Relaxed point defects in Ta4Sb5Co5 (I-4)

Each is one defect in a periodic cell, named by the atoms that it adds and removes. Nearby atoms may have rearranged, and its site needn't be the most stable one. Unless it was free, the lattice is the bulk crystal's, which may come from another functional.

One interstitial H atom (Co5HSb5Ta4, net moment 0.6 μB), relaxed in r2SCAN with the lattice free:
15
Lattice="0.0321 -0.0159 -5.9184 -4.6327 -4.6853 -2.9465 0.0063 9.3322 5.9433" pbc="T T T"
Sb -2.593 -0.848 -5.983
Co -3.639 -2.668 -4.609
Co -1.957 1.022 -4.345
Ta -2.802 -0.905 -3.024
Ta -0.89 2.821 -3.004
Sb -0.031 0.02 -2.885
Sb -3.77 1.975 -2.946
H -3.99 4.332 -2.072
Co -2.805 3.735 -1.423
Ta -3.758 1.845 0.012
Sb -0.885 2.669 -0.035
Ta -1.856 5.598 -0.037
Co -0.021 4.67 1.438
Sb -2.005 5.541 2.901
Co -1.014 7.343 4.297
